Relaxed surfaces of HgTe (F-43m)

Miller indices refer to the conventional cell with roughly a = 6.4 Å. A slab's termination, or an adsorbate's site, needn't be the most stable one. Unless it was free, the lattice is the bulk crystal's, which may come from another functional.

A (100) slab (10 Hg and 10 Te atoms), relaxed in LDA:
20
Lattice="6.4344 0 0 0 6.4344 0 0 0 30.346" pbc="T T F"
Hg 0 0 8.535
Te 1.847 1.841 8.677
Te 4.588 4.593 8.677
Hg 3.217 0 10.341
Hg 0 3.217 10.326
Te 4.854 1.588 11.961
Te 1.58 4.847 11.961
Hg 3.217 3.217 13.511
Hg 0 0 13.618
Te 1.645 1.609 15.173
Te 4.79 4.826 15.173
Hg 0 3.217 16.728
Hg 3.217 0 16.835
Te 4.854 1.629 18.385
Te 1.58 4.805 18.385
Hg 0 0 20.02
Hg 3.217 3.217 20.005
Te 1.847 1.376 21.669
Te 4.588 5.058 21.669
Hg 0 3.217 21.811

A (110) slab (7 Hg and 7 Te atoms), relaxed in LDA:
14
Lattice="4.5498 0 0 0 6.4344 0 0 0 27.9094" pbc="T T F"
Te 2.275 1.638 6.914
Hg 0 0.36 7.73
Hg 2.275 3.094 9.254
Te 0 4.709 9.482
Te 2.275 1.57 11.642
Hg 0 6.398 11.725
Hg 2.275 3.138 13.955
Te 0 4.751 13.955
Hg 0 6.398 16.185
Te 2.275 1.57 16.268
Te 0 4.709 18.428
Hg 2.275 3.094 18.655
Hg 0 0.36 20.18
Te 2.275 1.638 20.995

A (211) slab (12 Hg and 12 Te atoms), relaxed in LDA with the first 8 atoms held:
24
Lattice="4.5498 0 0 0 11.1447 0 0 0 28.7076" pbc="T T F"
Hg 2.275 0 12.384
Te 2.275 8.359 12.384
Te 0 4.644 13.697
Hg 0 7.43 13.697
Te 2.275 0.929 15.011
Hg 2.275 3.715 15.011
Hg 0 0 16.324
Te 0 8.359 16.324
Te 2.27 0.744 6.871
Te 0.009 8.226 8.176
Hg 2.267 2.922 8.265
Hg 4.543 10.978 8.296
Hg 2.285 7.92 9.648
Te 2.261 4.875 9.994
Te 4.546 0.845 10.972
Hg 4.534 3.607 11.112
Te 2.223 4.618 17.647
Hg 2.257 7.415 17.676
Te 4.05 0.989 18.925
Hg 4.525 3.808 19.079
Hg 1.483 10.529 19.649
Te 3.032 8.442 20.208
Hg 1.831 6.215 21.17
Te 4.229 4.72 21.674

A (211) slab (24 Hg and 24 Te atoms), relaxed in LDA with the first 20 atoms held:
48
Lattice="9.0996 0 0 0 11.1447 0 0 0 30.021" pbc="T T F"
Hg 2.275 0 12.384
Hg 6.825 0 12.384
Te 2.275 8.359 12.384
Te 6.825 8.359 12.384
Te 0 4.644 13.697
Te 4.55 4.644 13.697
Hg 0 7.43 13.697
Hg 4.55 7.43 13.697
Te 2.275 0.929 15.011
Te 6.825 0.929 15.011
Hg 2.275 3.715 15.011
Hg 6.825 3.715 15.011
Hg 0 0 16.324
Hg 4.55 0 16.324
Te 0 8.359 16.324
Te 4.55 8.359 16.324
Te 2.275 4.644 17.637
Te 6.825 4.644 17.637
Hg 2.275 7.43 17.637
Hg 6.825 7.43 17.637
Te 6.825 0.739 7.026
Te 0.08 8.245 8.225
Te 4.47 8.245 8.225
Hg 6.825 2.97 8.356
Hg 5 10.789 8.878
Hg 8.65 10.789 8.878
Te 2.275 4.647 9.399
Hg 6.825 7.772 9.583
Hg 2.275 7.439 9.764
Te 6.825 4.915 10.09
Hg 0.239 3.939 11.032
Hg 4.311 3.939 11.032
Te 0.008 1.068 11.144
Te 4.542 1.068 11.144
Te 0.117 0.972 18.944
Te 4.433 0.972 18.944
Hg 4.559 3.789 19.04
Hg 9.091 3.789 19.04
Hg 6.825 10.985 19.585
Te 2.275 8.601 20.193
Te 6.825 8.343 20.312
Hg 2.275 0.344 20.706
Hg 0.185 7.041 20.904
Hg 4.365 7.041 20.904
Te 4.781 4.537 21.705
Te 8.869 4.537 21.705
Hg 2.275 3.521 22.221
Te 2.275 1.022 23.251
